Relaxed structures: Fm-3m Au(100) on Fm-3m NaBr(100)

2 cells of Au(100) on 1 of NaBr(100), with [010] along [011]; the film is strained by +1.3% and +1.3% in the plane and −2.3% along its normal. The learned potential PET-MAD placed the film on the substrate, for up to three pairs of terminations. DFT then relaxed up to 6 Å on each side of the interface, with the rest of the substrate held and the rest of the film rigid, and the same atoms of each slab alone.

The interface (12 Au, 7 Br and 7 Na atoms), relaxed in r2SCAN+rVV10:
26
Lattice="4.165 0 0 0 4.165 0 0 0 44.8" pbc="T T F"
Br 2.084 2.077 7.105
Na 0.003 4.162 7.234
Na 2.091 2.085 10.096
Br 0 4.162 10.133
Na 0 0 13.066
Br 2.083 2.083 13.066
Br 0 0 16.011
Na 2.083 2.083 16.011
Na 0 0 18.956
Br 2.083 2.083 18.956
Na 2.09 2.075 21.88
Br 0.008 4.157 21.892
Br 2.098 2.066 24.809
Na 0.018 4.146 24.827
Au 1.097 3.091 27.75
Au 3.22 0.968 27.758
Au 1.124 0.992 29.742
Au 3.195 3.064 29.742
Au 3.201 0.986 31.73
Au 1.119 3.069 31.729
Au 1.118 0.986 33.725
Au 3.201 3.068 33.725
Au 3.197 0.98 35.747
Au 1.114 3.063 35.747
Au 1.115 0.981 37.73
Au 3.198 3.063 37.73

The slab of Fm-3m NaBr(100) alone (7 Br and 7 Na atoms), relaxed in r2SCAN+rVV10:
14
Lattice="4.165 0 0 0 4.165 0 0 0 32" pbc="T T F"
Br 2.084 2.077 7.096
Na 0.003 4.162 7.225
Na 2.091 2.085 10.086
Br 0 4.162 10.124
Na 0 0 13.056
Br 2.083 2.083 13.056
Br 0 0 16.002
Na 2.083 2.083 16.002
Na 0 0 18.947
Br 2.083 2.083 18.947
Br 0 0.004 21.878
Na 2.085 2.085 21.918
Na 0.006 0.004 24.774
Br 2.085 2.087 24.904

The strained slab of Fm-3m Au(100) alone (12 Au atoms), relaxed in r2SCAN+rVV10:
12
Lattice="4.165 0 0 0 4.165 0 0 0 23.04" pbc="T T F"
Au 3.202 0.991 6.547
Au 1.12 3.072 6.547
Au 1.118 0.989 8.534
Au 3.201 3.073 8.535
Au 3.198 0.992 10.526
Au 1.116 3.074 10.525
Au 1.114 0.992 12.523
Au 3.196 3.074 12.523
Au 3.192 0.987 14.545
Au 1.11 3.069 14.545
Au 1.111 0.987 16.529
Au 3.193 3.069 16.529
